Relaxed structures: amorphous SiO2/HfO2 with an oxide layer of 75% Ba and 25% Mo

Each slab has the added oxide between SiO2 below and HfO2 above. Learned potentials melted, quenched and relaxed it. DFT then relaxed only its middle, for up to 12 steps.

A slab (Ba6Hf24Mo2O108Si24), relaxed in r2SCAN:
164
Lattice="10.5 0 0 0 10.5 0 0 0 30" pbc="T T F"
O 7.487 4.775 5.235
O 4.785 4.361 5.345
O 6.222 2.207 5.508
O 2.153 3.563 5.705
O 9.976 4.324 5.669
O 9.567 6.902 5.701
Si 6.265 3.812 5.794
O 1.538 8.068 5.921
O 0.274 1.742 5.994
Si 8.825 5.439 5.998
O 9.984 9.557 6.089
O 6.051 10.086 6.067
O 8.296 1.01 6.161
Si 0.625 3.317 6.239
Si 3.409 4.463 6.228
O 2.889 5.972 6.249
O 4.306 8.141 6.324
Si 10.488 8.053 6.439
Si 6.728 1.001 6.491
Si 9.77 0.587 6.582
Si 2.859 7.511 6.689
Si 5.507 8.925 7.071
O 6.395 3.799 7.414
O 8.242 5.737 7.485
O 6.797 7.999 7.509
O 0.604 3.731 7.793
O 3.838 4.085 7.762
O 6.477 1.127 8.119
O 0.049 7.833 8.09
O 9.853 0.628 8.189
Si 7.15 6.618 8.302
O 2.609 7.785 8.273
Si 5.287 4.387 8.424
O 4.895 9.647 8.389
O 5.663 5.964 8.49
Si 1.3 7.247 9.013
O 1.5 5.668 9.178
Si 5.776 0.179 9.302
Si 0.973 4.143 9.301
O 7.737 6.934 9.783
O 1.899 2.983 9.907
O 5.397 3.835 9.923
Ba 9.504 9.64 10.067
O 4.618 0.891 10.188
Ba 8.107 2.537 10.226
O 6.997 10.301 10.265
O 10.252 4.34 10.45
O 1.089 7.936 10.454
O 10.497 1.399 11.029
O 5.419 6.381 11.139
O 3.179 9.315 11.095
Si 1.396 2.127 11.246
Si 5.486 4.733 11.345
Si 7.07 6.527 11.259
O 7.189 4.857 11.446
Si 3.845 0.264 11.485
Si 2.01 8.44 11.726
O 2.619 1.265 11.81
Si 0.032 4.294 12.104
O 1.288 3.344 12.362
O 7.692 7.375 12.423
O 4.627 4.102 12.463
O 2.503 7.126 12.528
O 0.967 9.277 12.66
O 4.726 0.139 12.781
O 7.12 2.192 12.801
O 9.25 3.62 12.773
O 0.279 5.744 12.777
Ba 7.096 9.916 13.117
Si 1.561 6.359 13.601
Si 8.249 2.793 13.726
Ba 4.69 2.328 14.092
O 9.239 8.923 14.135
Si 0.299 9.045 14.161
O 2.268 5.284 14.511
O 0.939 7.509 14.586
O 5.539 7.951 14.568
O 8.745 1.596 14.771
Ba 8.126 6.718 14.936
O 7.972 3.811 15.058
O 0.967 9.842 15.387
O 6.117 10.3 15.717
O 2.756 3.019 15.791
O 4.798 4.79 15.819
Mo 5.26 8.826 16.048
Si 8.32 2.501 16.121
Mo 3.127 4.715 16.143
O 3.531 9.251 16.338
O 2.745 6.712 16.735
Hf 1.554 8.387 16.661
O 6.953 2.134 16.874
O 10.299 7.515 17.076
O 9.535 2.599 17.169
O 6.116 7.717 17.219
O 2.888 4.483 17.94
Ba 3.113 1.72 18.091
O 5.131 0.065 18.558
O 8.327 0.246 18.71
O 0.938 0.585 18.692
Hf 6.592 1.434 18.735
O 8.262 5.612 18.75
O 1.926 8.513 18.702
O 4.924 5.599 18.823
Hf 3.096 6.625 18.774
Hf 9.844 6.969 18.921
O 8.142 8.107 18.868
Hf 9.762 1.665 18.955
O 1.149 5.958 19.009
Hf 6.432 6.995 19.201
O 5.279 2.793 19.297
O 4.477 7.971 19.415
O 7.969 2.626 19.7
O 10.337 3.328 19.919
Hf 1.197 9.81 20.204
Hf 4.622 4.289 20.326
Hf 8.41 4.421 20.344
O 10.159 8.453 20.306
Hf 8.291 9.498 20.333
Hf 4.91 9.671 20.338
O 2.862 3.24 20.357
Hf 1.347 4.505 20.394
O 3.055 0.036 20.724
O 6.558 8.363 20.709
O 6.578 0.421 20.766
O 9.982 0.469 20.814
O 6.571 5.43 20.785
O 3.068 5.796 20.776
O 9.963 5.693 20.862
O 1.291 4.478 22.467
O 4.793 4.475 22.465
O 8.288 4.477 22.464
O 1.295 9.728 22.471
O 4.789 9.726 22.464
O 8.29 9.726 22.467
O 1.291 1.756 22.663
O 4.789 1.754 22.663
O 8.29 1.753 22.661
O 1.292 7.006 22.661
O 4.791 7.004 22.659
O 8.291 7.005 22.661
Hf 6.539 0.642 22.949
Hf 3.041 5.892 22.947
Hf 6.54 5.892 22.948
Hf 10.04 5.893 22.949
Hf 3.04 0.641 22.953
Hf 10.04 0.643 22.952
Hf 8.289 3.229 24.049
Hf 4.791 8.478 24.049
Hf 1.291 3.229 24.051
Hf 4.79 3.229 24.052
Hf 1.293 8.477 24.053
Hf 8.291 8.478 24.052
O 3.042 4.524 24.423
O 6.541 4.526 24.425
O 10.038 4.525 24.422
O 3.044 9.773 24.429
O 6.538 9.775 24.424
O 10.04 9.774 24.427
O 3.039 2.082 24.478
O 6.541 2.083 24.474
O 10.04 2.084 24.476
O 3.042 7.331 24.474
O 6.541 7.333 24.473
O 10.042 7.332 24.476

A slab (Ba6Hf24Mo2O108Si24), relaxed in r2SCAN:
164
Lattice="10.5 0 0 0 10.5 0 0 0 30" pbc="T T F"
O 8.751 1.072 5.249
O 0.899 1.515 5.365
O 9.747 3.645 5.456
O 7.981 8.925 5.526
O 6.188 0.344 5.726
O 9.071 6.394 5.733
O 3.649 1.097 5.78
Si 9.928 2.061 5.836
Si 7.746 10.481 5.966
O 7.373 4.471 6.105
Si 8.949 4.845 6.238
Si 2.13 1.106 6.364
Si 8.864 7.868 6.408
O 10.311 8.581 6.487
Si 5.07 1.144 6.579
O 5.533 2.681 6.745
O 1.906 10.106 6.941
Si 6.373 3.944 7.256
O 9.815 1.931 7.465
O 2.064 2.247 7.497
O 8.029 0.079 7.572
O 5.334 5.141 7.596
Si 0.784 9.171 7.624
O 9.45 4.824 7.795
O 8.181 7.773 7.893
O 4.922 0.519 8.079
O 1.421 7.861 8.309
Si 9.256 0.728 8.404
O 7.304 3.575 8.549
O 10.433 10.126 8.636
O 3.167 4.187 8.746
Si 4.35 5.271 8.865
O 3.718 6.763 8.944
Si 2.384 2.801 8.961
Si 8.538 4.496 9.1
Si 2.271 7.256 9.55
Si 7.957 7.48 9.469
Si 4.674 0.97 9.603
O 8.026 5.896 9.681
O 8.799 1.181 9.846
O 3.254 1.706 9.774
O 1.056 2.949 9.816
O 5.26 4.964 10.161
O 5.749 2.022 10.266
O 1.636 5.922 10.266
O 6.555 7.775 10.3
O 9.107 8.294 10.272
O 9.249 3.854 10.37
O 4.667 10.148 10.528
O 2.292 8.334 10.765
Si 0.049 3.202 11.05
O 7.225 10.369 11.243
Si 8.704 0.913 11.454
Si 4.984 4.894 11.739
Si 5.732 10.138 11.748
O 10.164 1.848 11.832
Si 6.165 2.212 11.828
Si 1.955 5.337 11.766
O 3.402 4.592 11.903
Si 6.467 7.548 11.927
Si 9.231 8.543 11.88
O 0.813 4.235 12.061
O 7.737 2.075 12.193
Si 1.756 8.123 12.322
O 9.33 10.121 12.311
O 5.703 3.624 12.427
O 5.645 6.227 12.383
O 0.132 7.966 12.369
O 7.973 7.704 12.533
O 5.569 8.762 12.58
O 5.374 0.997 12.656
O 2.154 6.589 12.76
O 2.374 9.175 13.313
Ba 2.378 1.237 13.591
O 1.174 3.166 14.765
Ba 7.787 1.214 14.914
O 2.938 5.469 15.284
Ba 3.92 8.109 15.354
O 8.156 3.409 15.924
O 6.158 6.31 15.943
O 2.433 10.497 15.869
O 5.532 0.733 16.049
O 3.407 2.774 16.032
Mo 1.97 4.192 15.955
O 8.87 7.423 16.044
O 6.657 8.838 16.235
O 0.377 4.982 16.545
Hf 3.715 0.995 16.94
Mo 7.367 7.21 16.858
Ba 0.335 9.149 16.987
Ba 5.672 4.007 17.086
O 8.278 0.373 17.344
Hf 9.208 4.022 17.395
O 4.32 9.484 17.748
Hf 6.367 10.219 17.731
O 2.22 7.642 17.8
O 2.355 4.2 17.856
O 7.931 5.667 17.889
O 10.396 2.273 18.1
O 5.485 1.538 18.42
O 7.846 3.007 18.648
O 6.769 8.148 18.646
O 2.787 1.485 18.718
O 10.349 7.321 18.92
Hf 1.491 6.024 18.988
Hf 9.021 1.142 19.097
O 3.742 6.244 19.075
O 0.035 4.559 19.224
Hf 3.598 8.301 19.215
Hf 1.466 2.986 19.318
O 10.137 10.078 19.436
O 7.194 0.071 19.729
Hf 6.424 2.215 20.062
O 5.699 4.161 20.051
O 2.149 9.43 20.052
O 2.409 4.472 20.345
O 4.787 9.653 20.351
Hf 3.224 0.588 20.545
Ba 8.384 5.052 20.516
Hf 0.004 8.444 20.475
Hf 6.649 8.758 20.589
Hf 4.187 5.268 20.7
O 8.389 2.075 20.906
O 1.536 7.077 20.858
O 1.623 1.834 20.983
O 5.172 7.183 20.982
O 8.522 7.85 21.015
O 4.782 1.845 21.079
O 3.289 0.554 22.645
O 6.793 0.553 22.646
O 10.287 0.559 22.648
O 3.287 5.802 22.65
O 6.788 5.804 22.648
O 10.295 5.81 22.653
O 3.29 3.08 22.842
O 6.792 3.08 22.842
O 10.29 3.087 22.839
O 3.29 8.329 22.844
O 6.792 8.33 22.843
O 10.292 8.335 22.841
Hf 1.538 1.969 23.128
Hf 5.04 1.967 23.129
Hf 8.542 1.967 23.131
Hf 1.54 7.217 23.136
Hf 5.04 7.216 23.133
Hf 8.542 7.218 23.132
Hf 3.289 4.551 24.233
Hf 6.791 4.551 24.231
Hf 10.291 4.553 24.234
Hf 3.291 9.803 24.23
Hf 6.792 9.802 24.231
Hf 10.291 9.805 24.232
O 1.539 0.597 24.6
O 5.04 0.595 24.602
O 8.539 0.596 24.606
O 1.54 5.846 24.613
O 5.039 5.844 24.606
O 8.538 5.845 24.603
O 1.538 3.403 24.657
O 5.041 3.403 24.656
O 8.542 3.404 24.659
O 1.54 8.657 24.66
O 5.041 8.654 24.656
O 8.542 8.654 24.659

A slab (Ba6Hf24Mo2O108Si24), relaxed in r2SCAN:
164
Lattice="10.5 0 0 0 10.5 0 0 0 31" pbc="T T F"
O 8.5 3.417 5.358
O 6.526 1.433 5.876
Si 7.221 2.867 6.278
O 3.839 0.305 6.446
O 5.876 3.805 6.491
Si 9.366 3.855 6.748
Si 5.399 0.698 6.843
O 9.153 5.465 6.9
O 0.466 3.497 6.968
O 6.089 9.77 7.11
O 1.533 9.385 7.297
Si 2.679 0.043 7.594
O 8.234 2.994 7.63
O 3.312 3.668 7.591
O 7.688 7.738 7.688
O 1.906 1.447 7.826
Si 4.943 3.433 7.801
Si 1.785 3.06 7.893
O 5.182 1.82 8.033
Si 8.811 6.591 8.021
O 10.291 7.312 8.213
Si 6.584 8.789 8.278
Si 1.046 8.331 8.476
O 2.461 7.602 8.919
O 5.242 8.067 8.9
O 3.459 9.999 8.94
O 5.672 4.279 8.981
O 8.081 5.749 9.218
O 7.314 9.8 9.327
O 1.367 3.552 9.389
Si 3.756 8.474 9.472
O 0.505 9.265 9.69
Si 6.889 4.833 9.883
O 7.711 3.575 10.453
Si 2.244 3.896 10.782
O 3.101 5.36 10.905
Si 7.528 9.9 10.925
O 3.547 2.872 10.979
O 5.951 5.57 11.017
O 3.803 8.557 11.044
O 7.358 0.96 11.237
Si 0.12 9.298 11.294
O 9.019 9.517 11.329
Si 7.596 2.49 11.633
O 6.428 8.916 11.637
Si 4.508 5.618 11.795
O 0.996 0.025 11.948
O 1.101 3.74 11.939
Si 4.955 8.507 12.181
O 6.15 2.81 12.326
Si 4.537 2.906 12.313
O 0.32 8.054 12.34
O 8.972 2.665 12.469
O 4.704 6.972 12.687
O 4.31 4.42 12.897
Si 10.435 3.217 13.044
O 3.948 1.763 13.239
O 4.527 9.584 13.257
Si 1.004 0.352 13.559
O 0.629 1.902 13.742
Si 3.989 0.36 14.032
Si 10.422 8.193 13.981
O 10.187 4.292 14.16
O 8.838 7.819 14.197
O 10.461 9.841 14.239
O 2.42 0.14 14.374
Ba 2.109 5.299 14.807
O 0.923 7.427 14.924
O 6.755 9.246 15.096
O 4.914 0.618 15.305
O 5.43 4.718 15.433
Si 7.96 8.229 15.508
Ba 8.176 3.417 15.884
Si 6.298 0.015 16.045
O 7.154 6.834 16.009
O 7.486 1.055 16.157
O 3.968 6.858 16.315
Mo 5.508 6.062 16.507
O 8.822 8.694 16.751
Ba 3.066 1.913 17.023
O 2.032 4.388 17.126
O 5.642 9.974 17.418
O 5.616 2.559 17.532
O 9.967 2.974 17.623
O 5.87 5.257 18.039
Ba 9.508 0.365 18.123
Ba 1.96 7.791 18.123
O 1.761 0.146 18.294
Hf 0.829 3.912 18.623
Ba 8.501 7.029 18.675
O 5.37 7.594 18.735
Mo 5.722 2.438 19.254
O 0.263 5.8 19.298
Hf 5.415 9.529 19.312
O 6.847 0.811 19.498
O 4.331 1.093 19.488
O 2.195 2.641 19.48
O 10.404 8.7 19.477
O 7.236 3.424 19.598
O 4.518 3.843 19.785
Hf 5.102 5.994 19.984
O 3.47 9.225 20.018
Hf 2.278 0.586 20.129
O 3.22 6.466 20.227
O 7.192 8.943 20.186
O 0.021 3.663 20.597
O 0.187 0.619 20.674
O 7.054 5.931 20.726
Hf 0.107 5.678 21.318
Hf 10.48 8.981 21.384
Hf 7.125 0.619 21.506
O 5.839 2.242 21.461
O 9.187 7.278 21.491
Hf 3.383 3.462 21.561
Hf 7.167 3.915 21.598
O 5.182 7.404 21.6
Hf 3.199 8.019 21.63
O 1.277 7.324 21.667
O 8.493 2.126 21.842
Hf 7.19 7.8 21.786
O 2.158 1.93 21.91
Hf 0.028 2.225 21.86
O 1.92 9.738 21.985
O 5.211 4.648 22.095
O 1.92 4.715 22.093
O 8.699 9.848 22.147
O 5.607 9.979 22.084
O 8.919 4.777 22.207
O 0.098 3.392 23.736
O 3.596 3.385 23.737
O 7.092 3.388 23.74
O 0.096 8.642 23.736
O 3.597 8.636 23.728
O 7.097 8.64 23.733
O 0.098 0.668 23.923
O 3.598 0.663 23.931
O 7.099 0.668 23.925
O 0.095 5.919 23.934
O 3.596 5.91 23.924
O 7.098 5.915 23.927
Hf 1.844 4.8 24.219
Hf 5.347 4.796 24.218
Hf 8.848 4.802 24.221
Hf 5.348 10.05 24.215
Hf 1.847 10.05 24.215
Hf 8.848 10.051 24.215
Hf 0.099 2.135 25.317
Hf 3.597 2.134 25.321
Hf 7.098 2.133 25.321
Hf 0.098 7.389 25.322
Hf 3.598 7.384 25.312
Hf 7.098 7.386 25.316
O 1.846 0.985 25.744
O 5.35 0.987 25.742
O 8.848 0.986 25.743
O 1.843 3.427 25.693
O 5.343 3.429 25.697
O 8.849 3.427 25.691
O 1.849 6.238 25.745
O 5.347 6.237 25.738
O 8.845 6.239 25.75
O 1.849 8.679 25.688
O 5.346 8.678 25.686
O 8.847 8.681 25.689

A slab (Ba6Hf24Mo2O108Si24), relaxed in r2SCAN:
164
Lattice="10.5 0 0 0 10.5 0 0 0 30" pbc="T T F"
O 1.021 2.878 5.483
O 8.848 3.365 5.463
O 9.662 0.844 5.614
O 3.728 3.622 5.649
O 8.934 8.699 5.611
O 1.872 5.429 5.67
O 8.555 5.945 5.693
O 6.349 4.383 5.945
O 5.6 1.878 5.951
Si 10.038 2.383 6.003
Si 2.183 3.877 6.079
Si 7.954 4.515 6.209
O 3.03 7.819 6.297
Si 8.817 10.15 6.346
Si 5.149 3.364 6.397
Si 9.135 7.288 6.412
O 4.617 9.996 6.466
O 7.244 10.468 6.462
Si 1.817 6.752 6.625
O 0.26 7.228 6.59
Si 5.798 0.552 6.842
Si 4.233 8.568 7.132
O 5.679 7.827 7.327
O 10.024 2.492 7.631
O 2.139 3.711 7.7
O 8.171 4.303 7.825
O 8.223 7.359 7.771
O 9.385 9.998 7.847
O 4.959 3.397 8.025
O 2.187 6.271 8.137
O 5.723 0.973 8.424
Si 6.803 7.678 8.496
Si 9.48 3.697 8.573
O 3.749 8.803 8.646
O 1.15 9.013 8.644
O 0.044 4.913 8.676
Si 1.66 4.864 8.732
O 3.153 0.919 8.947
Si 4.551 1.996 8.963
Si 10.202 9.527 9.128
Si 2.617 9.796 9.205
O 6.27 6.405 9.34
O 7.033 8.878 9.579
O 9.482 8.237 9.865
O 9.134 3.232 10.12
O 2.016 4.791 10.301
O 10.462 0.041 10.382
O 4.619 2.602 10.451
Si 8.118 8.398 10.732
O 2.762 9.545 10.797
Si 5.934 6.539 10.918
O 4.727 7.589 11.19
O 9.953 5.442 11.302
O 5.586 5.06 11.41
O 7.338 7.203 11.529
Si 9.447 3.893 11.604
Si 1.039 5.044 11.594
Si 4.862 3.634 11.76
Si 3.938 8.886 11.787
O 8.55 9.53 11.823
Si 10.167 9.984 11.947
O 0.533 3.534 12.121
O 0.459 8.564 12.212
O 4.795 10.083 12.335
Ba 2.39 1.435 12.387
O 3.466 3.805 12.483
O 1.63 6.153 12.592
O 5.939 2.827 12.678
O 8.367 3.677 12.755
O 10.477 0.6 12.984
O 3.011 8.304 12.999
Si 1.492 7.718 13.116
Ba 6.891 10.199 13.673
Si 7.065 3.334 13.771
O 7.41 1.993 14.638
O 6.56 4.531 14.709
O 1.266 7.745 14.678
O 2.881 1.934 14.855
Ba 2.879 4.655 14.93
O 9.083 8.101 15.311
O 6.33 8.302 15.358
O 0.37 5.118 15.687
Ba 3.713 8.557 15.914
O 4.872 0.446 16.098
Hf 0.251 6.925 16.266
Mo 3.349 1.502 16.535
Ba 10.208 2.805 16.476
O 5.053 2.939 16.459
Mo 7.717 8.206 16.454
Hf 6.596 1.561 16.588
O 4.405 5.968 16.583
O 7.691 10.175 16.646
O 2.217 0.212 16.83
Hf 6.047 4.75 16.775
O 7.338 6.402 16.815
O 7.633 3.217 16.995
O 2.372 3.072 17.097
O 1.938 7.148 17.265
O 9.524 7.474 17.751
O 7.354 8.378 18.425
O 9.144 1.373 18.5
Hf 3.35 6.399 18.484
O 4.321 8.143 18.529
O 6.577 1.325 18.603
O 3.818 1.533 18.592
O 9.446 4.579 18.585
O 4.434 4.636 18.69
O 6.917 4.822 18.763
Hf 8.245 6.439 19.004
Hf 8.017 2.999 19.14
Hf 2.81 3.318 19.117
Hf 8.017 10.239 19.086
O 1.867 5.207 19.335
O 1.103 2.778 19.843
Ba 1.052 0.219 20.248
Hf 5.146 1.246 20.227
Hf 0.089 4.572 20.264
O 6.596 6.715 20.325
Hf 5.276 8.349 20.278
O 6.412 10.056 20.311
Hf 5.572 4.884 20.375
O 6.43 2.981 20.458
O 9.374 6.276 20.608
O 4.045 6.497 20.6
O 9.145 9.939 20.591
O 3.93 10.04 20.733
O 3.924 2.987 20.769
O 9.147 3.186 20.759
O 10.43 1.248 22.367
O 5.183 1.251 22.386
O 5.181 4.749 22.386
O 10.43 4.743 22.371
O 5.183 8.245 22.385
O 10.431 8.249 22.369
O 2.655 1.247 22.573
O 7.902 1.244 22.57
O 2.656 4.743 22.576
O 7.901 4.746 22.564
O 2.657 8.248 22.575
O 7.902 8.244 22.561
Hf 9.019 2.995 22.849
Hf 9.021 6.495 22.848
Hf 9.019 9.995 22.847
Hf 3.773 2.995 22.872
Hf 3.774 6.496 22.869
Hf 3.771 9.998 22.868
Hf 1.178 1.245 23.957
Hf 6.438 1.243 23.968
Hf 1.182 4.742 23.959
Hf 6.438 4.744 23.965
Hf 1.182 8.246 23.956
Hf 6.439 8.242 23.963
O 5.144 2.999 24.345
O 10.388 2.994 24.323
O 5.142 6.496 24.345
O 10.389 6.496 24.323
O 5.142 9.998 24.34
O 10.386 10 24.322
O 2.33 2.992 24.393
O 7.586 2.996 24.381
O 2.329 6.495 24.385
O 7.587 6.495 24.379
O 2.327 9.995 24.389
O 7.586 9.989 24.382

A slab (Ba6Hf24Mo2O108Si24), relaxed in r2SCAN:
164
Lattice="10.5 0 0 0 10.5 0 0 0 30" pbc="T T F"
O 0.013 8.662 5.147
O 0.058 4.29 5.155
O 8.322 10.027 5.226
O 9.067 2.102 5.263
O 1.52 6.485 5.398
O 8.272 7.332 5.421
O 6.614 1.457 5.545
O 2.605 4.09 5.52
O 2.578 8.879 5.487
O 8.034 4.657 5.617
Si 9.26 3.594 5.824
Si 9.034 8.709 5.796
Si 8.101 0.973 5.899
Si 1.323 4.971 5.894
Si 1.286 8.006 5.875
O 4.821 10.1 5.91
O 4.25 2.17 6.004
O 4.728 7.453 6.041
O 4.949 4.838 6.343
Si 3.943 8.838 6.337
Si 5.319 1.043 6.4
Si 3.852 3.66 6.432
Si 8.076 6.075 6.424
Si 5.199 6.271 7.047
O 6.773 6.34 7.308
O 9.481 3.463 7.441
O 9.126 8.83 7.421
O 8.233 0.871 7.522
O 1.112 4.947 7.523
O 9.29 6.03 7.506
O 1.049 8.034 7.488
O 3.565 8.89 7.916
O 5.707 0.946 7.99
O 3.523 3.583 7.992
Si 10.117 4.784 8.145
Si 10.39 8.672 8.424
O 4.507 6.543 8.494
Si 7.152 0.854 8.741
O 1.491 1.993 8.769
O 0.31 10.092 9.03
Si 4.179 7.99 9.159
Si 2.902 2.76 9.271
O 7.293 2.391 9.527
O 10.119 7.528 9.528
O 9.593 4.426 9.631
Si 0.514 1.065 9.65
O 9.6 1.785 9.845
O 5.647 8.369 9.791
O 3.888 1.738 9.936
O 7.294 10.29 9.918
Si 8.7 3.081 10.076
O 2.994 7.975 10.277
O 2.415 3.837 10.461
Si 6.818 8.962 10.794
Si 9.777 7.556 11.1
O 0.871 0.881 11.207
O 8.26 8.197 11.157
O 8.486 3.583 11.631
O 0.621 8.34 11.687
Si 2.282 8.415 11.669
Ba 5.273 1.282 11.81
O 9.672 6.121 11.837
Si 2.083 3.681 12.043
O 2.836 9.939 12.024
O 6.146 9.338 12.166
O 0.465 3.762 12.255
Si 1.859 0.699 12.456
Si 9.558 4.617 12.462
O 2.617 2.177 12.551
O 2.808 7.491 12.865
O 2.754 4.828 12.955
O 1.095 0.284 13.772
Ba 9.485 1.771 13.831
Si 2.773 6.189 13.911
O 7.066 0.882 13.958
O 9.134 4.547 13.982
Ba 6.22 7.73 14.424
O 4.196 6.279 14.672
O 1.552 6.429 14.923
O 4.805 10.045 15.042
Mo 5.994 0.845 15.369
O 5.31 2.43 15.428
Ba 2.291 9.115 15.379
O 2.377 2.353 15.518
O 10.28 1.455 16.149
Ba 9.752 5.685 16.436
Ba 4.066 4.449 16.622
O 7.257 7.115 16.645
O 7.029 0.448 16.746
Mo 1.313 1.957 16.821
O 2.097 0.283 17.245
O 0.92 3.793 17.171
O 3.071 2.85 18.388
O 5.798 2.302 18.55
O 5.632 5.314 18.631
Hf 6.886 7.058 18.573
O 8.232 5.258 18.652
O 2.929 5.665 18.832
O 6.364 9.076 18.798
Hf 6.948 0.561 18.882
O 0.836 1.756 18.858
O 0.674 8.819 18.877
O 0.391 5.829 18.96
O 4.239 0.292 19.137
O 8.253 2.268 19.088
Hf 1.466 4.022 19.144
Hf 6.977 3.815 19.308
Hf 2.073 10.425 19.279
O 3.171 8.658 19.436
O 8.796 10.448 19.489
Hf 1.765 7.219 19.61
O 8.504 7.464 19.762
Hf 4.154 2.188 19.901
O 10.272 3.724 20.197
Hf 9.83 1.702 20.302
O 5.437 7.233 20.267
Hf 4.34 5.545 20.418
Hf 4.923 9.214 20.444
Hf 9.407 5.659 20.507
Hf 9.69 8.961 20.464
O 5.369 3.709 20.721
O 6.2 0.416 20.788
O 2.705 3.925 20.841
O 2.724 1.146 20.859
O 0.568 10.444 20.875
O 7.806 4.335 21.085
O 0.342 7.367 21.087
O 2.816 6.674 21.285
O 8.571 1.502 21.921
O 0.556 2.091 22.138
O 3.632 9.567 22.101
O 0.279 5.222 22.246
O 8.58 6.363 22.322
O 5.163 5.577 22.439
O 8.752 9.194 22.378
O 6.067 8.951 22.52
Hf 1.956 0.401 22.72
Hf 1.67 3.746 22.684
Hf 6.654 4.059 22.705
Hf 7.096 0.297 22.787
O 5.96 2.137 22.86
Hf 1.562 7.008 22.942
O 1.104 8.976 23.056
O 2.983 2.297 23.211
Hf 7.234 7.48 23.467
Hf 9.654 1.982 23.63
O 2.598 5.203 23.69
O 8.288 3.477 23.752
Hf 9.443 5.29 23.847
Hf 4.442 9.117 23.923
O 3.146 7.53 24.149
Hf 9.827 9.261 24.089
O 0.475 0.532 24.24
O 7.165 5.553 24.154
O 8.476 0.438 24.295
Hf 4.569 1.887 24.293
O 0.25 3.67 24.273
Hf 4.452 5.79 24.253
O 0.026 6.95 24.333
O 5.761 0.198 24.413
O 3.247 0.179 24.453
O 5.531 7.503 24.686
O 4.9 3.837 24.768
O 8.293 8.238 24.86

A slab (Ba6Hf24Mo2O108Si24), relaxed in r2SCAN:
164
Lattice="10.5 0 0 0 10.5 0 0 0 30" pbc="T T F"
O 4.976 3.59 5.348
O 7.311 4.863 5.4
O 5.118 6.359 5.408
O 5.819 0.955 5.549
O 6.064 8.851 5.46
O 8.28 0.032 5.681
O 0.345 1.408 5.727
O 8.697 2.614 5.654
O 3.318 1.573 5.826
Si 5.746 4.946 5.864
Si 4.845 2.131 6.1
Si 5.002 7.804 6.138
O 3.46 8.271 6.063
Si 6.719 10.214 6.085
Si 9.296 1.217 6.23
Si 8.514 4.124 6.212
O 9.864 5.05 6.157
Si 1.825 1.175 6.404
O 1.703 10.051 6.41
O 1.164 7.209 6.615
Si 2.095 8.552 6.89
Si 0.31 5.913 7.189
O 5.679 4.941 7.497
O 5.481 2.404 7.61
O 1.847 2.175 7.692
O 7.958 3.794 7.708
O 5.318 7.782 7.738
O 6.62 9.999 7.722
O 9.252 0.925 7.86
O 1.253 4.799 7.922
Si 6.4 3.652 8.181
O 9.771 6.56 8.215
O 2.117 8.838 8.489
Si 1.799 3.466 8.671
Si 5.643 9.071 8.671
O 8.858 8.914 8.889
O 4.357 10.012 8.989
O 3.359 3.68 9.09
Si 8.793 0.038 9.151
Si 9.366 7.487 9.512
O 5.956 3.929 9.698
Si 2.974 9.505 9.69
O 7.541 0.911 9.79
O 1.2 2.883 10.101
Si 4.418 4.38 10.099
O 3.925 5.92 10.076
O 7.946 6.787 10.101
O 6.348 8.815 10.072
O 9.904 0.096 10.348
O 2.149 0.282 10.274
O 10.456 7.341 10.642
O 3.368 8.402 10.822
Si 6.915 7.655 11.037
Si 1.742 1.629 11.099
Ba 9.534 4.63 11.086
Si 7.235 1.608 11.249
Si 3.991 6.957 11.347
O 5.648 1.453 11.635
O 7.72 3.081 11.561
O 4.399 3.88 11.639
O 5.612 6.912 11.614
Si 9.779 0.384 11.925
O 0.456 1.511 12.103
O 3.002 1.843 12.091
O 8.241 0.751 12.274
O 7.693 8.251 12.313
Si 4.524 2.418 12.367
O 3.252 6.51 12.667
O 10.186 9.755 13.007
O 8.867 5.999 13.069
Ba 0.857 7.202 13.123
O 0.635 4.324 13.266
Si 8.006 7.236 13.594
O 4.837 2.613 13.914
Ba 7.565 2.723 14.391
O 6.745 6.888 14.486
Ba 4.633 5.307 14.628
O 9.059 8.143 14.588
Si 9.607 9.688 14.568
Mo 0.597 4.114 15.018
O 8.496 0.233 15.064
O 10.069 2.682 15.504
O 2.269 3.803 15.496
O 2.923 7.943 15.54
Ba 2.579 1.116 15.585
O 0.323 10.062 15.557
O 0.078 5.643 15.657
O 4.885 9.889 15.898
O 7.032 4.4 16.321
Mo 4.176 8.364 16.646
O 7.353 1.673 16.829
O 5.088 6.884 16.814
Ba 7.933 6.873 16.797
Hf 9.542 0.809 16.878
Hf 5.91 0.492 17.432
O 0.913 1.303 17.576
O 4.125 1.278 17.708
Hf 6.672 3.645 18.049
O 9.233 9.624 17.954
O 6.176 9.119 18.051
O 4.706 3.911 18.165
O 3.455 8.811 18.239
O 9.796 5.323 18.637
O 9.244 1.891 18.669
O 6.608 5.555 18.937
O 6.218 1.737 19.139
O 2.692 6.007 19.328
O 2.253 3.249 19.436
Hf 0.779 1.83 19.461
Hf 4.004 2.091 19.564
Hf 4.556 5.374 19.617
O 1.078 8.805 19.587
Hf 0.951 5.219 19.805
O 7.957 7.599 19.78
Hf 9.595 8.985 19.789
O 2.436 0.68 19.956
O 7.744 3.66 19.996
Hf 6.297 8.824 19.984
Hf 8.422 5.574 20.056
Hf 2.856 9.258 20.102
Hf 8.087 1.673 20.226
O 7.697 10.204 20.256
O 4.849 10.32 20.447
O 5.029 7.255 20.495
O 10.163 0.359 20.55
O 10.466 3.577 20.57
O 4.854 3.664 20.617
O 10.285 6.816 20.58
O 3.651 1.86 22.162
O 8.902 1.856 22.161
O 3.653 5.353 22.157
O 8.9 5.358 22.157
O 3.65 8.87 22.154
O 8.899 8.868 22.153
O 0.926 1.858 22.36
O 6.176 1.855 22.351
O 0.923 5.355 22.354
O 6.174 5.351 22.357
O 0.924 8.86 22.35
O 6.173 8.855 22.354
Hf 5.057 0.105 22.642
Hf 10.307 0.108 22.645
Hf 5.058 3.602 22.648
Hf 10.31 3.605 22.648
Hf 5.063 7.104 22.644
Hf 10.311 7.108 22.641
Hf 2.394 1.857 23.748
Hf 7.641 1.853 23.743
Hf 2.396 5.355 23.739
Hf 7.646 5.352 23.742
Hf 2.395 8.86 23.738
Hf 7.646 8.857 23.739
O 3.684 0.108 24.116
O 8.933 0.105 24.118
O 3.686 3.607 24.12
O 8.933 3.607 24.116
O 3.687 7.109 24.109
O 8.938 7.109 24.11
O 1.242 0.105 24.172
O 6.49 0.105 24.168
O 1.245 3.609 24.174
O 6.493 3.601 24.172
O 1.248 7.108 24.162
O 6.499 7.103 24.169
